Relaxed structures: amorphous SiO2/HfO2 with an oxide layer of 75% Zr and 25% Ba

Each slab has the added oxide between SiO2 below and HfO2 above. Learned potentials melted, quenched and relaxed it. DFT then relaxed only its middle, for up to 12 steps.

A slab (Ba2Hf24O110Si24Zr6), relaxed in r2SCAN:
166
Lattice="10.5 0 0 0 10.5 0 0 0 29" pbc="T T F"
O 0.84 8.941 5.005
O 9.098 7.178 5.247
O 5.346 7.885 5.324
O 3.725 9.862 5.268
O 8.989 4.465 5.51
O 6.382 10.398 5.459
O 1.665 0.791 5.572
O 8.192 1.866 5.665
O 2.261 3.598 5.736
O 4.191 5.452 5.7
O 6.791 5.821 5.725
Si 2.143 9.735 5.709
Si 9.937 8.491 5.784
Si 5.168 9.394 5.892
O 8.937 9.77 5.874
Si 8.383 5.905 5.994
Si 5.375 6.476 6.123
Si 7.77 0.373 6.173
Si 1.586 2.216 6.334
Si 9.028 3.075 6.361
O 0.037 2.566 6.54
Si 2.922 4.879 6.528
O 1.899 6.135 6.767
O 2.336 8.826 7.07
O 10.449 7.977 7.239
Si 1.474 7.513 7.547
O 5.347 9.317 7.52
O 8.534 5.994 7.619
O 2.355 1.893 7.72
O 5.153 6.781 7.72
O 7.542 0.557 7.768
O 8.458 3.424 7.859
O 3.437 4.273 7.959
Si 5.214 8.133 8.635
Si 8.52 4.809 8.73
Si 2.932 2.97 8.774
O 1.57 7.187 9.141
Si 6.743 0.891 9.167
O 5.165 0.438 9.31
O 1.647 3.703 9.446
O 6.588 8.089 9.517
O 3.929 8.226 9.527
O 9.919 4.931 9.554
O 6.635 2.405 9.696
O 7.446 4.742 9.941
O 3.72 2.402 10.008
O 7.376 10.456 10.32
Si 0.591 4.309 10.442
Si 4.261 0.996 10.538
Si 1.348 7.285 10.736
Si 6.896 9.003 10.827
Si 7.104 3.428 10.91
O 3.181 10.311 10.865
O 0.126 8.291 10.993
Si 3.81 8.825 11.012
O 1.17 5.685 11.31
O 9.882 0.371 11.513
O 8.382 2.61 11.505
O 0.326 3.122 11.498
O 2.673 7.806 11.604
O 5.383 8.853 11.586
O 8.159 8.65 11.777
O 4.961 1.28 11.929
Si 9.71 9.284 11.94
Si 9.754 1.95 12.042
O 6.163 3.868 12.127
O 10.206 9.025 13.441
Si 4.661 1.031 13.521
Zr 1.952 5.311 13.549
O 10.016 1.939 13.603
O 3.931 5.112 13.558
O 4.325 10.033 13.852
O 6.096 1.739 14.023
O 3.659 2.17 14.123
Zr 5.4 3.878 14.102
Ba 5.44 7.551 14.155
O 9.388 4.993 14.374
O 1.816 6.888 14.409
O 7.862 10.374 14.622
O 1.512 3.857 14.841
O 7.787 7.584 14.913
O 6.553 5.151 14.961
Si 7.114 1.165 15.196
Zr 9.874 3.221 15.159
Zr 9.188 9.006 15.155
Ba 2.473 9.167 15.399
O 8.059 2.404 15.543
Zr 8.304 5.878 15.815
Zr 2.743 2.654 16.047
O 10.394 10.207 16.218
O 6.066 0.678 16.316
O 4.651 3.499 16.286
O 4.656 8.023 16.475
O 9.732 7.457 16.593
O 0.507 2.429 16.709
O 2.489 0.876 16.828
O 9.491 4.552 16.917
Hf 0.627 0.565 17.803
O 6.957 5.916 17.836
O 2.39 3.44 17.973
O 1.738 9.078 17.971
O 6.995 2.507 18.133
O 4.352 5.723 18.088
O 7.008 9.161 18.057
Hf 5.95 0.555 18.235
Hf 5.337 3.942 18.234
O 1.222 5.876 18.242
Hf 5.366 7.614 18.173
Hf 0.32 3.935 18.261
Hf 0.268 7.692 18.308
O 4.575 1.993 18.736
O 4.557 9.726 18.802
O 10.005 1.981 18.937
O 9.876 9.68 18.854
Hf 2.869 5.767 19.55
O 9.223 7.307 19.525
O 9.262 4.339 19.587
Hf 7.874 5.813 19.642
Hf 2.913 2.519 19.713
Hf 8.213 2.543 19.659
O 3.952 7.498 19.712
Hf 8.155 9.126 19.652
Hf 2.835 9.209 19.662
O 1.914 0.641 19.879
O 7.204 0.576 19.988
O 4.104 4.142 19.965
O 6.734 4.119 20.102
O 6.74 7.545 20.139
O 1.48 4.037 20.177
O 1.479 7.632 20.155
O 2.713 2.339 21.785
O 7.962 2.35 21.776
O 2.715 5.845 21.783
O 7.965 5.836 21.776
O 2.711 9.341 21.784
O 7.959 9.338 21.776
O 0.188 2.343 21.971
O 5.435 2.343 21.971
O 0.19 5.844 21.976
O 5.438 5.842 21.969
O 0.185 9.343 21.97
O 5.434 9.343 21.972
Hf 1.305 0.593 22.267
Hf 6.551 0.593 22.259
Hf 1.307 4.093 22.267
Hf 6.558 4.092 22.262
Hf 1.306 7.594 22.269
Hf 6.554 7.593 22.259
Hf 3.973 2.341 23.367
Hf 9.22 2.342 23.36
Hf 3.975 5.841 23.365
Hf 9.22 5.84 23.362
Hf 3.969 9.341 23.367
Hf 9.218 9.341 23.36
O 2.679 0.591 23.738
O 7.928 0.594 23.724
O 2.684 4.094 23.737
O 7.931 4.094 23.737
O 2.681 7.594 23.74
O 7.929 7.59 23.728
O 5.121 0.592 23.791
O 10.368 0.592 23.788
O 5.125 4.091 23.789
O 10.372 4.09 23.791
O 5.124 7.591 23.788
O 10.37 7.594 23.792

A slab (Ba2Hf24O110Si24Zr6), relaxed in r2SCAN:
166
Lattice="10.5 0 0 0 10.5 0 0 0 29" pbc="T T F"
O 9.739 0.756 5.032
O 1.187 9.284 5.162
O 8.251 6.157 5.444
O 9.006 8.667 5.36
O 8.738 3.546 5.459
Si 10.173 9.781 5.618
O 2.245 6.961 5.819
O 3.973 8.956 5.761
O 6.047 0.08 5.877
Si 9.345 2.083 5.943
O 5.645 2.652 5.968
O 3.972 4.904 5.968
O 6.487 8.022 6.03
Si 2.411 8.58 6.033
Si 8.047 7.609 6.157
Si 8.325 4.835 6.38
Si 5.438 9.182 6.436
O 3.032 2.526 6.486
O 0.265 2.458 6.609
Si 4.377 3.445 6.6
Si 6.451 1.424 6.681
Si 2.793 5.747 6.747
O 8.058 1.578 6.803
Si 1.647 2.975 7.241
O 1.712 4.614 7.219
O 6.914 4.845 7.227
O 10.213 9.863 7.239
O 9.506 5.06 7.493
O 2.159 9.079 7.569
O 8.411 7.379 7.766
O 3.34 6.514 8.06
O 5.422 9.258 8.079
O 5.941 1.275 8.213
O 4.755 3.789 8.16
O 0.404 7.352 8.163
Si 0.667 8.96 8.183
Si 9.608 6.411 8.391
Si 6.05 4.673 8.608
O 1.731 2.239 8.67
Si 5.669 10.461 9.112
O 5.633 6.089 9.212
O 9.481 2.522 9.526
Si 4.104 6.56 9.49
O 7.089 3.906 9.563
O 0.712 9.425 9.706
Si 0.609 2.505 9.908
O 9.626 6.001 9.941
O 6.862 9.975 10.05
O 4.418 0.151 10.125
O 4.085 8.041 10.082
Si 8.173 3.065 10.389
O 0.799 3.984 10.617
O 3.547 5.577 10.678
O 9.177 10.388 10.763
O 0.832 1.298 10.982
Si 4.011 9.352 11.021
Si 0.271 10.256 11.015
Si 10.099 4.996 11.117
O 7.287 1.988 11.189
Si 7.893 9.559 11.203
O 8.835 4.054 11.516
O 7.821 7.976 11.479
O 2.52 9.517 11.555
Si 3.993 5.73 12.251
O 5.52 6.289 12.341
O 4.986 9.161 12.308
O 10.411 5.862 12.456
O 0.247 9.567 12.497
O 7.43 10.051 12.751
Zr 6.64 1.393 12.924
O 2.969 6.784 12.948
O 4.09 4.319 13.015
Zr 6.415 7.878 12.967
Zr 1.861 8.448 13.107
O 4.867 1.913 13.62
O 7.892 2.281 14.082
Zr 9.632 6.302 14.228
Si 4.403 3.327 14.267
O 8.093 7.561 14.371
O 2.584 9.644 14.422
Ba 10.376 0.694 14.709
O 0.459 7.828 14.758
O 5.585 7.91 14.972
O 2.999 3.278 15.057
O 5.652 3.797 15.273
O 8.782 4.945 15.411
O 0.944 5.537 15.469
Zr 3.998 9.088 15.721
Hf 7.667 3.351 15.786
O 5.817 10.245 16
Si 1.164 7.061 16.074
Hf 7.274 8.713 16.073
O 8.812 9.89 16.113
O 2.703 7.451 16.211
Hf 1.732 3.845 16.455
O 8.813 2.012 16.604
O 1.174 1.998 16.841
O 3.39 0.115 16.92
Ba 5.167 5.84 17.106
O 0.12 7.226 17.332
O 7.543 7.14 17.391
O 3.173 4.255 17.682
O 7.483 4.366 17.694
O 4.566 8.589 17.716
O 0.102 4.467 17.786
Hf 5.285 0.208 18.021
Zr 8.761 0.487 18.004
Hf 9.058 5.818 18.006
O 7.166 9.586 18.023
O 0.258 10.087 18.033
Hf 1.999 0.706 18.216
O 6.755 1.623 18.347
O 3.999 1.574 18.809
O 9.137 2.105 19.33
O 2.059 7.381 19.315
Hf 0.396 8.478 19.344
Hf 7.302 3.247 19.393
Hf 0.193 3.424 19.512
Hf 3.509 3.382 19.484
O 9.126 7.239 19.469
Hf 7.29 8.24 19.514
O 1.706 2.14 19.559
Hf 3.872 8.166 19.572
O 5.584 7.097 19.66
O 5.439 4.108 19.753
O 2.09 9.843 19.845
O 8.905 4.659 19.853
O 5.38 9.789 19.902
O 8.89 9.78 19.895
O 1.905 4.582 20.027
O 0.186 3.41 21.566
O 3.711 3.411 21.568
O 7.199 3.409 21.571
O 0.201 8.661 21.564
O 3.721 8.663 21.561
O 7.211 8.66 21.566
O 0.202 0.689 21.757
O 3.707 0.69 21.755
O 7.205 0.69 21.764
O 0.204 5.936 21.764
O 3.709 5.938 21.765
O 7.205 5.939 21.77
Hf 1.954 4.83 22.048
Hf 1.956 10.08 22.041
Hf 5.457 10.075 22.045
Hf 8.953 10.075 22.047
Hf 5.457 4.825 22.057
Hf 8.951 4.824 22.055
Hf 0.198 2.162 23.149
Hf 3.703 2.161 23.149
Hf 0.207 7.414 23.15
Hf 3.712 7.416 23.149
Hf 7.201 2.162 23.157
Hf 7.21 7.416 23.156
O 1.946 3.46 23.516
O 5.451 3.458 23.534
O 8.945 3.459 23.532
O 1.962 8.714 23.513
O 5.462 8.712 23.524
O 8.958 8.711 23.527
O 1.952 1.021 23.567
O 5.449 1.015 23.572
O 8.954 1.016 23.574
O 1.958 6.274 23.573
O 5.456 6.27 23.581
O 8.96 6.268 23.578

A slab (Ba2Hf24O110Si24Zr6), relaxed in r2SCAN:
166
Lattice="10.5 0 0 0 10.5 0 0 0 29" pbc="T T F"
O 8.508 2.124 5.226
O 8 7.351 5.236
O 0.157 7.94 5.193
O 2.84 7.321 5.276
O 0.565 1.267 5.38
O 5.411 6.386 5.441
O 2.162 9.77 5.39
O 5.884 2.443 5.465
O 3.276 1.653 5.596
O 7.429 4.682 5.594
O 9.048 9.944 5.591
Si 1.643 8.293 5.773
Si 9.2 8.319 5.842
Si 9.534 1 5.858
Si 7.337 3.072 5.899
Si 6.974 6.236 5.912
Si 1.981 0.748 6.005
Si 3.934 6.487 6.135
Si 4.66 1.943 6.415
O 3.195 5.057 6.36
O 4.979 0.571 7.231
O 9.196 7.953 7.445
O 1.437 8.235 7.37
O 9.583 1.3 7.462
O 7.467 2.858 7.507
O 4.41 3.12 7.504
O 7.012 6.582 7.513
Si 3.121 4.091 7.648
O 4.149 7.168 7.576
O 1.915 0.639 7.651
O 1.792 3.168 7.78
O 7.395 0.229 8.077
Si 8.22 1.629 8.265
Si 5.835 0.018 8.483
Si 8.152 7.243 8.473
Si 1.863 1.843 8.742
O 5.564 8.992 8.779
Si 1.726 8.325 8.942
O 3.219 4.947 8.973
Si 4.559 7.762 8.97
O 9.093 6.081 9.223
O 1.421 6.852 9.537
O 3.264 8.588 9.481
O 5.562 1.087 9.703
O 3.134 1.867 9.728
O 7.47 7.925 9.729
O 8.493 1.856 9.819
O 0.595 2.075 9.783
O 0.96 9.471 9.779
O 4.983 6.531 9.955
Si 4.09 5.178 10.294
Si 4.556 2.131 10.458
O 4.863 3.76 10.536
Si 9.759 2.443 10.665
O 9.325 4.005 10.84
Si 9.353 5.632 10.774
Si 1.649 6.539 11.121
O 2.989 5.647 11.407
Si 7.312 7.843 11.362
Si 0.944 9.37 11.434
O 0.28 5.856 11.545
O 7.257 9.478 11.591
O 8.333 6.546 11.678
O 9.895 9.114 11.725
O 1.823 7.998 11.847
O 4.561 1.589 11.967
O 9.76 1.688 12.115
O 1.644 0.056 12.218
O 6.078 7.421 12.339
Ba 4.2 9.364 12.423
Zr 8.717 10.306 12.708
Si 4.507 1.884 13.613
Zr 0.999 1.465 13.841
O 5.032 3.34 13.924
O 8.138 8.739 13.938
O 3.003 1.452 13.995
O 1.123 3.462 14.002
O 5.466 0.628 14.115
O 10.009 0.021 14.24
Hf 6.662 7.363 14.392
O 6.649 5.442 14.731
O 5.221 8.684 14.885
Ba 9.192 4.46 15.243
Si 5.526 10.197 15.514
O 7.299 2.815 15.809
Zr 2.203 3.642 15.777
Hf 5.645 3.997 15.806
O 0.066 7.761 15.796
Zr 9.133 9.141 15.795
O 0.974 1.856 15.903
O 3.817 5.355 16.018
O 7.679 7.541 16.093
O 7.031 10.365 16.101
O 3.982 2.747 16.198
O 4.39 0.147 16.529
O 1.063 5.102 16.526
O 9.402 0.457 16.737
Zr 7.612 1.519 17.452
Hf 0.386 6.761 17.51
O 6.017 5.49 17.553
Zr 4.102 6.561 17.564
O 9.264 3.039 17.692
O 9.083 5.71 17.683
O 5.813 2.957 17.794
O 2.293 7.635 17.807
Hf 0.227 1.602 17.862
O 2.167 2.675 17.915
O 5.598 8.03 17.858
O 9.229 8.315 17.868
Hf 4.213 1.632 17.954
Hf 7.478 6.997 18.088
O 6.087 0.608 18.574
O 0.808 10.38 18.777
O 3.789 5.247 19.018
O 8.845 0.812 19.05
O 3.66 10.463 19.112
O 0.63 5.322 19.208
Hf 9.208 4.302 19.305
Hf 2.248 9.031 19.35
Hf 2.148 4.027 19.427
Hf 5.873 4.233 19.358
Hf 5.504 9.384 19.359
Hf 9.425 9.515 19.436
O 7.482 5.571 19.63
O 7.454 8.44 19.723
O 0.405 2.801 19.814
O 4.051 2.82 19.816
O 7.493 3.035 19.804
O 3.981 8.024 19.894
O 0.471 8.078 19.866
O 2.228 4.035 21.487
O 5.725 4.042 21.484
O 9.226 4.036 21.482
O 2.229 9.284 21.486
O 5.726 9.291 21.482
O 9.223 9.287 21.483
O 2.226 1.506 21.678
O 5.725 1.514 21.677
O 9.227 1.509 21.678
O 2.226 6.756 21.68
O 5.726 6.764 21.683
O 9.226 6.759 21.673
Hf 0.477 2.623 21.968
Hf 3.975 2.627 21.968
Hf 7.476 2.628 21.965
Hf 0.476 7.873 21.965
Hf 3.974 7.876 21.97
Hf 7.477 7.878 21.966
Hf 2.225 0.037 23.07
Hf 5.725 0.041 23.067
Hf 9.224 0.038 23.068
Hf 2.225 5.287 23.071
Hf 5.725 5.29 23.071
Hf 9.225 5.289 23.065
O 0.476 3.993 23.439
O 3.977 3.995 23.443
O 7.476 3.995 23.439
O 0.474 9.243 23.437
O 3.977 9.245 23.443
O 7.476 9.245 23.441
O 0.475 1.185 23.497
O 3.975 1.186 23.494
O 7.474 1.188 23.491
O 0.473 6.436 23.494
O 3.973 6.436 23.498
O 7.479 6.438 23.493

A slab (Ba2Hf24O110Si24Zr6), relaxed in r2SCAN:
166
Lattice="10.5 0 0 0 10.5 0 0 0 30" pbc="T T F"
O 2.934 7.616 5.399
O 2.021 5.082 5.553
O 2.283 10.496 5.768
O 10.009 3.853 5.918
O 4.697 5.555 5.957
Si 3.159 6.142 6.083
O 1.854 2.555 6.173
O 7.084 4.106 6.174
Si 2.674 8.983 6.281
Si 1.091 3.98 6.351
O 6.705 0.15 6.532
O 4.266 1.364 6.739
O 9.384 10.019 6.728
Si 2.622 1.268 6.751
Si 8.585 3.684 6.765
Si 6.032 5.204 6.848
O 4.204 9.258 6.859
Si 5.177 0.056 7.138
O 8.49 2.088 7.108
O 6.965 6.523 7.101
O 1.292 8.655 7.113
Si 8.154 0.487 7.259
O 9.471 7.399 7.331
Si 10.236 8.835 7.524
O 2.877 6.383 7.67
O 1.141 4.42 7.918
O 8.774 4.814 7.945
Si 8.352 6.4 7.963
O 2.164 1.002 8.311
O 5.543 4.683 8.321
Si 2.068 5.465 8.734
O 5.476 10.496 8.701
O 8.065 0.122 8.837
O 10.206 9.215 9.105
O 8.088 6.668 9.495
O 3.342 4.865 9.648
O 1.247 6.417 9.743
Si 5 5.028 9.8
Si 2.143 1.298 9.906
Si 8.814 9.679 9.915
O 5.634 6.476 10.103
Si 4.987 0.565 10.159
O 3.705 1.618 10.161
O 0.778 2.245 10.264
O 7.717 8.733 10.613
Ba 9.589 4.949 10.694
O 6.149 1.392 10.918
O 5.63 3.977 10.913
Si 6.991 7.202 10.877
O 4.469 9.776 10.933
O 9.405 0.181 11.042
O 1.605 0.23 11.079
Si 0.196 1.062 11.334
Si 1.706 6.863 11.308
O 3.141 7.586 11.397
Si 6.351 2.766 11.77
O 0.429 7.714 11.823
O 8.029 2.961 11.858
O 7.769 6.22 11.907
Si 4.375 8.529 11.943
O 1.672 5.438 12.062
O 5.815 7.819 12.063
O 10.252 1.743 12.757
Si 9.086 2.892 13.133
O 9.89 4.274 13.202
O 5.921 2.777 13.307
O 3.951 9.047 13.411
Zr 10.328 8.179 13.681
O 1.862 2.839 13.913
Zr 1.356 4.739 13.925
Ba 6.337 5.764 13.901
O 8.321 8.478 13.975
O 0.548 9.915 13.954
O 5.742 0.19 14.598
Zr 1.358 1.109 14.648
O 8.404 2.592 14.555
O 1.066 6.854 14.552
O 3.233 5.157 14.674
Si 4.343 9.904 14.733
O 3.131 0.428 15.052
Hf 6.397 1.985 15.255
Si 8.129 8.451 15.563
O 5.541 3.65 15.859
O 0.396 4.663 15.934
O 4.333 8.789 15.934
O 8.068 5.16 15.964
O 6.762 7.664 15.989
O 9.584 7.721 16.005
O 0.42 1.702 16.319
Hf 3.916 4.63 16.348
O 8.27 9.733 16.526
Hf 9.083 3.579 16.567
Hf 0.973 6.509 16.61
O 7.84 1.946 16.829
O 5.159 6.252 16.831
Si 5.238 7.998 17.006
O 5.476 1.182 17.072
O 3.047 3.1 17.421
O 2.604 5.774 17.524
O 1.255 8.681 17.486
Zr 7.202 6.018 17.673
Hf 9.681 8.727 17.938
Hf 7.144 0.404 18.025
Zr 1.326 2.226 18.009
O 6.092 9.022 18.017
O 2.809 0.722 18.213
O 7.912 4.233 18.266
O 0.021 6.589 18.331
O 4.019 7.825 18.3
O 10.231 3.422 18.371
O 8.195 7.498 18.455
O 9.183 0.136 18.642
Hf 4.434 1.94 18.674
Hf 2.769 9.299 18.783
O 4.607 4.023 19.319
Zr 3.786 5.877 19.314
O 5.867 6.416 19.265
O 6.231 1.399 19.54
Hf 8.889 3.812 19.942
O 10.297 8.796 19.942
O 4.462 9.92 19.852
O 1.081 1.55 19.953
Hf 5.813 8.262 20.145
O 2.001 5.641 20.318
Hf 0.37 6.863 20.289
Hf 10.142 0.289 20.415
O 2.318 8.437 20.496
O 8.859 1.926 20.637
O 7.115 9.584 20.643
O 3.923 1.932 20.706
O 7.165 4.443 20.824
O 9.527 5.482 20.782
Hf 5.304 0.454 21.444
Hf 5.269 3.957 21.428
O 4.303 5.913 21.401
O 6.767 7.216 21.795
O 1.222 0.005 22.065
O 4.749 8.697 22.067
O 6.116 2.323 22.165
O 0.857 3.861 22.191
O 1.076 7.121 22.205
O 9.233 10.48 22.189
Hf 2.433 1.869 22.327
Hf 8.072 5.549 22.445
O 9.118 7.339 22.443
Hf 8.039 1.726 22.48
O 3.482 3.687 22.48
Hf 2.376 5.482 22.505
Hf 2.664 8.906 22.514
O 8.728 3.645 22.684
O 6.732 0.142 22.848
O 3.66 0.33 22.752
Hf 7.735 8.849 22.85
O 6.163 5.062 23.225
Hf 5.29 6.926 23.304
O 3.294 7.072 23.565
Hf 0.04 0.079 23.778
Hf 10.364 3.694 23.885
Hf 10.479 7.232 23.904
O 1.252 1.911 23.99
O 1.333 8.957 24.144
O 9.248 1.729 24.172
O 1.245 5.336 24.213
O 9.269 5.52 24.225
O 6.565 8.052 24.255
O 9.306 8.989 24.329

A slab (Ba2Hf24O110Si24Zr6), relaxed in r2SCAN:
166
Lattice="10.5 0 0 0 10.5 0 0 0 30" pbc="T T F"
O 0.076 7.246 5.489
O 2.615 6.814 5.665
O 7.717 6.801 6.018
O 3.907 4.44 6.07
O 1.752 9.341 6.131
O 5.443 2.107 6.156
O 6.523 4.466 6.207
Si 1.427 7.761 6.241
O 3.986 0.092 6.315
O 5.176 6.732 6.307
Si 9.23 7.217 6.418
Si 3.738 6.014 6.498
O 6.92 10.473 6.501
Si 5.208 3.607 6.633
O 9.103 8.836 6.604
Si 5.449 0.635 6.835
Si 6.545 5.991 6.774
Si 2.524 10.424 7.063
O 1.488 1.186 7.289
Si 8.323 10.082 7.272
O 9.348 0.839 7.474
O 10.342 3.313 7.503
O 9.539 5.99 7.462
O 1.266 7.563 7.857
Si 0.108 1.765 7.983
O 3.376 6.123 8.083
O 5.057 3.62 8.249
Si 10.142 4.735 8.283
O 6.45 5.825 8.425
O 5.37 0.556 8.454
O 2.964 9.984 8.582
O 7.96 9.428 8.698
O 1.083 5.178 8.894
Si 2.001 6.512 8.854
Si 5.653 4.68 9.312
O 9.04 4.481 9.381
Si 4.172 0.146 9.46
O 0.245 1.748 9.628
O 3.773 1.523 10.224
Si 8.365 9.164 10.229
O 6.655 3.887 10.284
O 4.742 5.526 10.353
O 2.393 6.736 10.408
O 4.604 9.394 10.44
O 9.449 10.293 10.549
Si 8.211 3.976 10.637
O 8.895 7.645 10.578
Si 9.776 1.325 10.898
O 8.63 2.458 10.928
O 2.859 3.997 11.066
Si 3.361 5.546 11.18
O 7.118 9.533 11.164
Si 3.343 2.484 11.475
Si 5.616 9.409 11.719
O 8.547 5.113 11.753
Si 9.089 6.655 11.889
O 1.096 9.395 12.094
O 2.097 1.788 12.182
O 0.129 6.559 12.389
O 5.114 0.194 12.494
O 10.036 1.228 12.536
O 4.555 2.666 12.556
O 3.222 6.191 12.634
Zr 1.767 7.7 12.756
O 5.722 8.172 12.789
O 7.067 1.751 13.146
O 8.237 7.285 13.093
Si 5.47 1.536 13.326
Zr 1.378 0.43 13.394
Si 7.012 8.044 13.81
O 2.69 9.401 14.028
Zr 8.507 0.765 14.098
O 7.554 9.551 14.195
O 4.906 1.169 14.814
Ba 0.74 4.789 14.787
O 1.519 7.371 14.799
O 10.432 0.414 14.98
O 2.2 1.762 14.99
O 5.768 3.569 14.986
O 6.743 7.301 15.201
Si 2.562 8.518 15.397
O 7.663 1.555 15.723
O 3.974 7.776 15.688
Zr 3.905 2.706 15.803
O 3.155 4.616 15.831
Si 6.738 2.862 16.055
O 9.571 5.513 16.484
Zr 1.027 1.245 16.615
O 2.091 9.424 16.648
O 10.384 2.831 16.68
Zr 7.835 6.361 16.706
Hf 4.134 6.093 16.758
Ba 6.003 9.81 16.827
O 7.677 3.883 16.886
O 5.577 2.504 17.217
O 5.931 5.681 17.268
O 2.642 2.364 17.469
O 8.24 8.097 17.609
Hf 9.523 4.029 18.141
O 3.576 7.324 18.241
O 0.612 0.118 18.447
O 0.8 5.181 18.536
O 7.848 0.077 18.558
O 4.043 4.769 18.641
O 4.006 10.259 18.559
Hf 6.28 3.971 18.733
O 7.958 5.496 18.668
O 0.578 8.006 18.717
Hf 2.409 8.964 18.793
Hf 9.384 9.209 18.855
Hf 2.241 3.779 19.025
O 0.319 2.813 19.302
O 8.048 2.947 19.267
O 5.655 2.294 19.803
O 5.842 7.505 20.001
Hf 7.491 1.175 20.132
Hf 4.155 6.428 20.098
Hf 4.237 0.908 20.152
Hf 0.809 1.154 20.235
Hf 0.622 6.483 20.151
O 2.635 2.261 20.263
Hf 7.589 6.607 20.288
O 9.14 7.899 20.323
O 2.484 7.61 20.404
O 5.994 5.012 20.547
O 9.457 0.161 20.585
O 2.341 5.073 20.642
O 2.338 10.253 20.576
O 9.509 5.266 20.671
O 5.945 10.425 20.711
O 0.678 1.035 22.305
O 4.169 1.035 22.305
O 7.675 1.03 22.303
O 0.681 6.282 22.286
O 4.165 6.283 22.288
O 7.675 6.277 22.284
O 7.676 3.748 22.489
O 0.677 3.753 22.498
O 4.176 3.754 22.498
O 0.679 9.007 22.488
O 4.175 9.007 22.488
O 7.677 9.003 22.482
Hf 2.426 4.87 22.777
Hf 5.927 4.865 22.772
Hf 9.427 4.864 22.772
Hf 2.427 10.126 22.786
Hf 5.927 10.12 22.78
Hf 9.428 10.12 22.781
Hf 0.676 2.283 23.893
Hf 4.176 2.284 23.892
Hf 7.676 2.281 23.889
Hf 0.678 7.53 23.873
Hf 4.175 7.532 23.874
Hf 7.677 7.529 23.868
O 5.925 6.236 24.239
O 9.428 6.233 24.24
O 2.425 0.988 24.268
O 5.927 0.985 24.258
O 9.426 0.983 24.261
O 2.426 3.433 24.311
O 5.93 3.43 24.311
O 9.423 3.428 24.31
O 2.425 6.238 24.252
O 2.427 8.68 24.305
O 5.929 8.676 24.3
O 9.425 8.673 24.298
